Relaxed surfaces of Th4N5H (P2/m)

Miller indices refer to the conventional cell with roughly a = 6.8 Å, b = 3.9 Å, c = 6.2 Å, beta = 90.5°. A slab's termination, or an adsorbate's site, needn't be the most stable one. Unless it was free, the lattice is the bulk crystal's, which may come from another functional.

A (001) slab (6 H, 30 N and 24 Th atoms), relaxed in r2SCAN:
60
Lattice="6.9391 0 0 0 7.9511 0 0 0 33.4755" pbc="T T F"
H 3.614 5.985 8.157
N 0.092 7.925 8.391
Th 1.266 6.163 9.229
Th 1.095 1.822 9.272
Th 4.934 7.846 9.326
Th 4.545 4.031 9.473
N 2.247 3.928 9.742
N 2.569 0.09 9.842
N 5.768 2.12 9.876
N 5.914 5.778 9.935
N 1.194 1.895 11.632
N 1.321 6.061 11.637
N 4.494 3.999 11.752
N 4.781 7.916 11.752
Th 2.458 0.024 12.158
Th 2.163 3.961 12.171
Th 5.888 2.044 12.27
Th 5.962 5.903 12.291
N 0.051 3.971 13.507
H 3.553 1.979 13.714
H 3.604 5.998 13.793
N 0.098 7.943 14.002
Th 1.181 1.916 15.199
Th 1.207 6.043 15.209
Th 4.721 3.987 15.358
Th 4.9 7.941 15.353
N 2.391 3.971 15.714
N 2.558 0.012 15.76
N 5.861 2.058 15.88
N 5.891 5.893 15.893
N 1.286 1.918 17.582
N 1.316 6.034 17.596
N 4.62 3.987 17.715
N 4.787 7.947 17.761
Th 2.456 0.011 18.117
Th 2.277 3.966 18.122
Th 5.97 2.068 18.266
Th 5.997 5.892 18.276
N 0.14 3.968 19.473
H 3.573 2.022 19.682
H 3.624 5.955 19.762
N 0.187 7.947 19.968
Th 1.215 1.927 21.184
Th 1.289 6.02 21.206
Th 4.719 3.999 21.317
Th 5.014 7.937 21.305
N 2.683 0.023 21.723
N 2.396 3.94 21.723
N 5.856 2.085 21.839
N 5.984 5.87 21.843
N 1.264 1.802 23.541
N 4.609 4.065 23.633
N 1.409 6.096 23.6
N 4.93 7.903 23.733
Th 2.633 0.056 24.002
Th 2.243 3.871 24.149
Th 5.911 2.187 24.246
Th 6.082 5.797 24.203
N 0.146 3.949 25.084
H 3.564 2.009 25.318

A (001) slab (3 H, 15 N and 12 Th atoms), relaxed in r2SCAN:
30
Lattice="3.9756 0 0 0 6.9391 0 0 0 31.7719" pbc="T T F"
N 1.988 1.222 7.752
N 0 4.647 8.338
Th 0 2.257 8.366
Th 1.988 5.982 8.55
N 0 0.305 9.884
H 1.988 3.386 10.018
Th 1.988 1.235 11.397
Th 0 4.773 11.499
N 0 2.495 11.981
N 1.988 5.869 11.99
N 1.988 1.307 13.785
N 0 4.722 13.902
Th 0 2.377 14.325
Th 1.988 5.994 14.434
N 0 0.159 15.886
H 1.988 3.628 15.886
Th 1.988 1.262 17.338
Th 0 4.88 17.447
N 0 2.535 17.87
N 1.988 5.949 17.987
N 1.988 1.387 19.782
N 0 4.761 19.791
Th 0 2.483 20.273
Th 1.988 6.021 20.375
H 1.988 3.871 21.754
N 0 0.012 21.888
Th 1.988 1.275 23.222
N 0 2.609 23.434
Th 0 5 23.406
N 1.988 6.035 24.02
